Relaxed structures: Pm-3m ZrRh3(110) on P213 PdGa(110)

3 cells of ZrRh3(110) on 2 of PdGa(110), with [1-11] along [1-10]; the film is strained by +1.8% and +1.8% in the plane and −0.9% along its normal. The learned potential PET-MAD placed the film on the substrate, for up to three pairs of terminations. DFT then relaxed up to 6 Å on each side of the interface, with the rest of the substrate held and the rest of the film rigid, and the same atoms of each slab alone.

The interface (32 Ga, 32 Pd, 45 Rh and 15 Zr atoms), relaxed in r2SCAN+rVV10:
124
Lattice="0 6.9147 0 -9.7789 0 0 0 0 40.32" pbc="T T F"
Ga -8.991 6.286 7.086
Ga -4.102 6.286 7.086
Pd -5.523 4.22 7.156
Pd -0.634 4.22 7.156
Pd -6.585 6.853 7.707
Pd -1.696 6.853 7.707
Pd -9.059 1.734 7.98
Pd -4.17 1.734 7.98
Ga -6.607 2.341 8.417
Ga -1.718 2.341 8.417
Pd -8.036 4.461 8.698
Pd -3.146 4.461 8.698
Ga -5.694 5.167 9.387
Ga -0.805 5.167 9.387
Ga -8.092 0.026 9.725
Ga -3.203 0.026 9.725
Ga -9.013 2.805 10.34
Ga -4.123 2.805 10.34
Pd -5.607 0.729 10.394
Pd -0.718 0.729 10.394
Pd -6.623 3.431 11.091
Pd -1.733 3.431 11.091
Pd -9.045 5.184 11.399
Pd -4.156 5.184 11.399
Pd -8.03 0.984 12.089
Pd -3.141 0.984 12.089
Ga -6.566 5.829 12.089
Ga -1.677 5.829 12.089
Ga -5.657 1.729 12.731
Ga -0.768 1.729 12.731
Ga -8.102 3.457 13.174
Ga -3.212 3.457 13.174
Pd -5.586 4.202 13.817
Pd -0.696 4.202 13.817
Ga -9.011 6.272 13.817
Ga -4.122 6.272 13.817
Pd -6.638 0 14.562
Pd -1.749 0 14.562
Pd -9.076 1.74 14.795
Pd -4.219 1.742 14.815
Ga -6.584 2.37 15.627
Ga -1.688 2.382 15.568
Pd -8.053 4.438 15.564
Pd -3.164 4.443 15.556
Ga -5.71 5.175 16.228
Ga -0.782 5.199 16.216
Ga -3.259 6.847 16.526
Ga -8.103 6.851 16.58
Pd -0.676 0.752 17.204
Pd -5.591 0.744 17.324
Ga -4.131 2.847 17.276
Ga -8.982 2.853 17.304
Pd -1.688 3.506 17.999
Pd -6.592 3.467 18.113
Pd -9.172 5.259 18.306
Pd -4.265 5.255 18.254
Pd -3.062 0.967 18.71
Pd -8.047 0.952 18.802
Ga -6.482 5.897 19.499
Ga -0.564 1.696 19.612
Ga -1.617 6.013 19.814
Ga -5.221 1.487 19.893
Ga -3.333 3.644 19.909
Ga -8.236 3.72 20.072
Rh -5.718 3.891 20.904
Rh -0.855 3.895 20.919
Rh -8.955 6.245 20.945
Rh -4.04 6.211 20.898
Rh -7.316 1.629 21.184
Rh -2.518 1.57 21.196
Rh -4.902 1.632 22.439
Rh -1.602 6.221 22.397
Zr -0.025 1.612 22.508
Rh -8.159 3.938 22.481
Zr -6.491 6.207 22.471
Zr -3.266 3.957 22.61
Rh -7.346 1.608 23.833
Rh -2.439 1.634 23.848
Rh -5.717 3.925 23.783
Rh -0.81 3.935 23.782
Rh -8.957 6.235 23.769
Rh -4.076 6.249 23.774
Rh -9.771 1.622 25.185
Zr -4.892 1.618 25.192
Zr -8.154 3.941 25.208
Rh -3.26 3.939 25.21
Rh -6.519 6.234 25.169
Zr -1.621 6.233 25.171
Rh -7.334 1.624 26.543
Rh -2.445 1.624 26.543
Rh -5.704 3.929 26.543
Rh -0.815 3.929 26.543
Rh -8.964 6.234 26.543
Rh -4.075 6.234 26.543
Rh -4.89 1.624 27.916
Zr 0 1.624 27.916
Rh -8.149 3.929 27.916
Zr -3.26 3.929 27.916
Zr -6.519 6.234 27.916
Rh -1.63 6.234 27.916
Rh -7.335 1.62 29.283
Rh -2.444 1.623 29.282
Rh -5.703 3.928 29.282
Rh -0.816 3.925 29.283
Rh -8.963 6.233 29.282
Rh -4.076 6.23 29.283
Zr -4.89 1.624 30.639
Rh -0.001 1.622 30.649
Zr -8.15 3.929 30.639
Rh -3.26 3.927 30.649
Rh -6.52 6.232 30.649
Zr -1.63 6.233 30.639
Rh -7.337 1.616 32.068
Rh -2.447 1.618 32.072
Rh -5.706 3.923 32.072
Rh -0.817 3.921 32.068
Rh -8.966 6.228 32.072
Rh -4.077 6.226 32.068
Zr 0 1.618 33.192
Zr -3.259 3.923 33.192
Zr -6.519 6.228 33.192
Rh -4.893 1.615 33.267
Rh -8.152 3.92 33.267
Rh -1.633 6.225 33.267

The strained slab of Pm-3m ZrRh3(110) alone (45 Rh and 15 Zr atoms), relaxed in r2SCAN+rVV10:
60
Lattice="0 6.9147 0 -9.7789 0 0 0 0 25.6" pbc="T T F"
Rh -7.316 1.635 6.775
Rh -2.441 1.638 6.775
Rh -5.701 3.943 6.775
Rh -0.797 3.94 6.775
Rh -8.96 6.248 6.775
Rh -4.057 6.245 6.775
Zr -9.768 1.636 7.985
Rh -4.879 1.637 7.969
Rh -8.139 3.941 7.969
Zr -3.25 3.942 7.985
Zr -6.509 6.246 7.985
Rh -1.619 6.246 7.969
Rh -7.337 1.625 9.37
Rh -2.421 1.648 9.37
Rh -0.818 3.93 9.37
Rh -5.68 3.953 9.37
Rh -4.078 6.235 9.37
Rh -8.94 6.258 9.37
Rh -9.768 1.637 10.723
Zr -4.879 1.637 10.732
Zr -8.139 3.942 10.732
Rh -3.249 3.941 10.723
Rh -6.508 6.246 10.723
Zr -1.619 6.246 10.732
Rh -7.324 1.637 12.1
Rh -2.434 1.637 12.1
Rh -5.694 3.941 12.1
Rh -0.804 3.941 12.1
Rh -8.954 6.246 12.1
Rh -4.064 6.246 12.1
Zr -9.768 1.637 13.473
Rh -4.879 1.637 13.473
Rh -8.139 3.941 13.473
Zr -3.249 3.941 13.473
Zr -6.509 6.246 13.473
Rh -1.619 6.246 13.473
Rh -7.325 1.633 14.84
Rh -2.433 1.636 14.839
Rh -5.693 3.941 14.839
Rh -0.805 3.937 14.84
Rh -8.952 6.245 14.839
Rh -4.065 6.242 14.84
Rh -9.769 1.634 16.207
Zr -4.879 1.636 16.197
Zr -8.139 3.941 16.197
Rh -3.249 3.939 16.207
Rh -6.509 6.244 16.207
Zr -1.62 6.246 16.197
Rh -7.326 1.628 17.625
Rh -2.436 1.63 17.629
Rh -5.696 3.935 17.629
Rh -0.807 3.933 17.625
Rh -8.955 6.24 17.629
Rh -4.066 6.238 17.625
Zr -9.768 1.63 18.749
Zr -3.249 3.935 18.749
Zr -6.508 6.24 18.749
Rh -4.882 1.627 18.824
Rh -8.142 3.932 18.824
Rh -1.623 6.237 18.824

The interface (32 Ga, 32 Pd, 45 Rh and 15 Zr atoms), relaxed in r2SCAN+rVV10:
124
Lattice="0 6.9147 0 -9.7789 0 0 0 0 40.32" pbc="T T F"
Ga -7.97 3.571 6.944
Ga -3.08 3.571 6.944
Pd -5.529 4.178 7.58
Pd -0.64 4.178 7.58
Ga -9.071 6.335 7.575
Ga -4.182 6.335 7.575
Pd -6.639 6.857 8.254
Pd -1.75 6.857 8.254
Pd -9.018 1.762 8.472
Pd -4.129 1.762 8.472
Ga -6.527 2.327 9.079
Ga -1.638 2.327 9.079
Pd -8.032 4.475 9.331
Pd -3.142 4.475 9.331
Ga -5.647 5.168 9.893
Ga -0.758 5.168 9.893
Ga -8.1 0.036 10.28
Ga -3.211 0.036 10.28
Pd -5.594 0.719 10.95
Pd -0.705 0.719 10.95
Ga -9.006 2.796 10.927
Ga -4.116 2.796 10.927
Pd -6.606 3.437 11.654
Pd -1.717 3.437 11.654
Pd -9.054 5.189 11.979
Pd -4.165 5.189 11.979
Pd -8.03 0.984 12.653
Pd -3.141 0.984 12.653
Ga -6.566 5.829 12.653
Ga -1.677 5.829 12.653
Ga -5.657 1.729 13.296
Ga -0.768 1.729 13.296
Ga -8.102 3.457 13.739
Ga -3.212 3.457 13.739
Pd -5.586 4.202 14.381
Pd -0.696 4.202 14.381
Ga -9.011 6.272 14.381
Ga -4.122 6.272 14.381
Pd -6.637 0.029 15.141
Pd -1.747 0.028 15.137
Pd -9.085 1.726 15.386
Pd -4.195 1.729 15.371
Ga -1.657 2.374 16.142
Pd -8.02 4.483 16.066
Pd -3.123 4.487 16.072
Ga -6.549 2.373 16.154
Ga -0.766 5.241 16.747
Ga -5.653 5.254 16.753
Ga -8.095 0.054 17.236
Ga -3.211 0.083 17.233
Ga -8.973 2.794 17.746
Ga -4.074 2.774 17.699
Pd -5.667 0.735 18.047
Pd -0.746 0.735 18.012
Pd -1.716 3.517 18.485
Pd -6.629 3.57 18.454
Pd -9.04 5.189 18.71
Pd -4.127 5.196 18.709
Pd -8.112 1.087 19.606
Pd -3.247 1.059 19.597
Ga -1.667 5.815 19.81
Ga -6.601 5.844 19.99
Ga -4.785 3.14 20.113
Ga -9.652 3.147 20.259
Rh -0.936 1.038 21.092
Rh -5.683 1.072 21.137
Rh -7.274 3.497 21.135
Rh -2.41 3.465 21.143
Rh -9.014 5.734 21.272
Rh -4.181 5.771 21.256
Rh -3.298 1.156 22.446
Zr -8.193 1.163 22.511
Rh -0.028 3.478 22.638
Rh -6.584 5.739 22.558
Zr -1.701 5.744 22.669
Zr -4.913 3.464 22.775
Rh -5.776 1.131 23.897
Rh -0.839 1.15 23.887
Rh -7.383 3.445 23.94
Rh -2.461 3.428 23.932
Rh -9.006 5.776 23.966
Rh -4.128 5.772 23.959
Rh -8.192 1.15 25.273
Zr -3.297 1.147 25.286
Zr -6.577 5.766 25.325
Rh -1.672 5.751 25.324
Zr -0.031 3.439 25.354
Rh -4.933 3.455 25.352
Rh -5.747 1.148 26.672
Rh -0.858 1.148 26.672
Rh -7.377 3.453 26.672
Rh -2.488 3.453 26.672
Rh -9.007 5.757 26.672
Rh -4.118 5.757 26.672
Zr -8.192 1.148 28.046
Rh -3.303 1.148 28.046
Zr -4.933 3.453 28.046
Rh -0.043 3.453 28.046
Rh -6.562 5.757 28.046
Zr -1.673 5.757 28.046
Rh -5.749 1.147 29.412
Rh -0.857 1.144 29.413
Rh -7.376 3.449 29.413
Rh -2.489 3.452 29.412
Rh -9.008 5.756 29.412
Rh -4.117 5.753 29.413
Rh -8.192 1.145 30.78
Zr -3.302 1.147 30.769
Rh -4.932 3.45 30.78
Zr -0.043 3.452 30.769
Zr -6.562 5.757 30.769
Rh -1.673 5.755 30.78
Rh -5.746 1.141 32.202
Rh -0.856 1.139 32.198
Rh -7.375 3.444 32.198
Rh -2.486 3.446 32.202
Rh -4.115 5.749 32.198
Rh -9.005 5.751 32.202
Zr -8.193 1.141 33.322
Zr -4.933 3.446 33.322
Zr -1.673 5.751 33.322
Rh -3.3 1.138 33.397
Rh -0.04 3.443 33.397
Rh -6.559 5.748 33.397

The interface (32 Ga, 32 Pd, 45 Rh and 15 Zr atoms), relaxed in r2SCAN+rVV10:
124
Lattice="0 6.9147 0 -9.7789 0 0 0 0 40.32" pbc="T T F"
Ga -7.97 3.571 6.936
Ga -3.08 3.571 6.936
Pd -5.529 4.178 7.572
Pd -0.64 4.178 7.572
Ga -9.071 6.335 7.567
Ga -4.182 6.335 7.567
Pd -6.639 6.857 8.247
Pd -1.75 6.857 8.247
Pd -9.018 1.762 8.464
Pd -4.129 1.762 8.464
Ga -6.527 2.327 9.072
Ga -1.638 2.327 9.072
Pd -8.032 4.475 9.323
Pd -3.142 4.475 9.323
Ga -5.647 5.168 9.885
Ga -0.758 5.168 9.885
Ga -8.1 0.036 10.272
Ga -3.211 0.036 10.272
Pd -5.594 0.719 10.942
Pd -0.705 0.719 10.942
Ga -9.006 2.796 10.919
Ga -4.116 2.796 10.919
Pd -6.606 3.437 11.646
Pd -1.717 3.437 11.646
Pd -9.054 5.189 11.972
Pd -4.165 5.189 11.972
Pd -8.03 0.984 12.645
Pd -3.141 0.984 12.645
Ga -6.566 5.829 12.645
Ga -1.677 5.829 12.645
Ga -5.657 1.729 13.288
Ga -0.768 1.729 13.288
Ga -8.102 3.457 13.731
Ga -3.212 3.457 13.731
Pd -5.586 4.202 14.374
Pd -0.696 4.202 14.374
Ga -9.011 6.272 14.374
Ga -4.122 6.272 14.374
Pd -6.641 0.027 15.128
Pd -1.754 0.023 15.112
Pd -9.085 1.735 15.382
Pd -4.197 1.721 15.372
Pd -3.145 4.496 16.049
Ga -1.665 2.362 16.106
Pd -7.981 4.46 16.059
Ga -6.547 2.373 16.154
Ga -0.766 5.24 16.711
Ga -5.652 5.27 16.771
Ga -3.168 0.056 17.257
Ga -8.056 0.162 17.255
Ga -4.092 2.799 17.703
Ga -8.963 2.8 17.788
Pd -0.73 0.72 18.019
Pd -5.613 0.754 18.01
Pd -1.742 3.486 18.39
Pd -6.581 3.571 18.584
Pd -8.976 5.227 18.599
Pd -4.132 5.191 18.766
Pd -3.156 0.985 19.672
Pd -8.172 1.243 19.705
Ga -1.59 5.709 19.814
Ga -6.688 6.01 19.853
Ga -4.607 3.039 20.2
Ga -0.061 3.559 20.229
Rh -5.742 1.097 21.126
Rh -2.418 3.508 21.159
Rh -8.933 5.809 21.221
Zr -0.818 1.107 21.327
Zr -7.255 3.436 21.4
Zr -4.098 5.806 21.44
Rh -3.254 1.192 22.545
Rh -8.132 1.139 22.579
Rh -6.527 5.752 22.584
Rh -1.613 5.767 22.566
Rh -9.737 3.439 22.661
Rh -4.879 3.452 22.658
Zr -5.693 1.14 23.952
Rh -0.809 1.157 23.978
Rh -7.325 3.457 24.009
Zr -2.422 3.455 23.971
Zr -8.962 5.773 23.996
Rh -4.054 5.762 24.018
Rh -8.133 1.152 25.345
Rh -3.246 1.161 25.337
Rh -6.509 5.76 25.349
Rh -1.617 5.758 25.347
Rh -4.869 3.443 25.377
Rh -9.775 3.469 25.371
Rh -5.689 1.148 26.713
Zr -0.799 1.148 26.713
Zr -7.319 3.453 26.713
Rh -2.429 3.453 26.713
Rh -8.948 5.758 26.713
Zr -4.059 5.758 26.713
Rh -8.133 1.148 28.086
Rh -3.244 1.148 28.086
Rh -9.763 3.453 28.086
Rh -4.874 3.453 28.086
Rh -6.504 5.758 28.086
Rh -1.614 5.758 28.086
Zr -5.689 1.15 29.45
Rh -0.799 1.148 29.446
Rh -7.318 3.453 29.446
Zr -2.429 3.455 29.45
Zr -8.949 5.76 29.45
Rh -4.059 5.758 29.446
Rh -3.237 1.134 30.81
Rh -8.143 1.161 30.81
Rh -9.756 3.439 30.81
Rh -4.883 3.466 30.81
Rh -6.497 5.744 30.81
Rh -1.623 5.771 30.81
Rh -5.691 1.147 32.179
Zr -0.801 1.148 32.223
Zr -7.32 3.453 32.223
Rh -2.431 3.452 32.179
Rh -8.95 5.757 32.179
Zr -4.061 5.758 32.223
Rh -8.115 1.114 33.41
Rh -3.265 1.173 33.409
Rh -4.855 3.419 33.41
Rh -0.005 3.478 33.409
Rh -1.595 5.724 33.41
Rh -6.524 5.782 33.409

The strained slab of Pm-3m ZrRh3(110) alone (45 Rh and 15 Zr atoms), relaxed in r2SCAN+rVV10:
60
Lattice="0 6.9147 0 -9.7789 0 0 0 0 25.6" pbc="T T F"
Rh -5.688 1.147 6.776
Zr -0.798 1.148 6.839
Zr -7.317 3.453 6.839
Rh -2.429 3.452 6.776
Rh -8.948 5.757 6.776
Zr -4.058 5.757 6.839
Rh -8.123 1.143 7.967
Rh -3.253 1.152 7.968
Rh -4.863 3.448 7.967
Rh -9.772 3.457 7.968
Rh -6.513 5.762 7.968
Rh -1.603 5.753 7.967
Zr -5.688 1.148 9.414
Rh -0.798 1.147 9.377
Rh -7.318 3.452 9.377
Zr -2.429 3.453 9.414
Zr -8.948 5.758 9.414
Rh -4.058 5.757 9.377
Rh -8.135 1.148 10.767
Rh -3.241 1.147 10.767
Rh -9.76 3.452 10.767
Rh -4.875 3.453 10.767
Rh -6.5 5.757 10.767
Rh -1.615 5.758 10.767
Rh -5.688 1.148 12.127
Zr -0.798 1.148 12.127
Zr -7.318 3.453 12.127
Rh -2.428 3.453 12.127
Rh -8.947 5.758 12.127
Zr -4.058 5.758 12.127
Rh -8.132 1.148 13.501
Rh -3.243 1.148 13.501
Rh -9.762 3.453 13.501
Rh -4.873 3.453 13.501
Rh -6.503 5.758 13.501
Rh -1.613 5.758 13.501
Zr -5.688 1.149 14.864
Rh -0.798 1.148 14.861
Rh -7.317 3.453 14.861
Zr -2.428 3.454 14.864
Zr -8.948 5.759 14.864
Rh -4.058 5.757 14.861
Rh -3.236 1.134 16.225
Rh -8.141 1.16 16.225
Rh -9.755 3.439 16.225
Rh -4.882 3.465 16.225
Rh -6.495 5.744 16.225
Rh -1.622 5.77 16.225
Rh -5.689 1.147 17.594
Zr -0.8 1.147 17.638
Zr -7.319 3.452 17.638
Rh -2.43 3.451 17.594
Rh -8.949 5.756 17.594
Zr -4.059 5.757 17.638
Rh -8.114 1.114 18.824
Rh -3.263 1.172 18.823
Rh -4.854 3.418 18.824
Rh -0.004 3.477 18.823
Rh -1.594 5.723 18.824
Rh -6.523 5.782 18.823
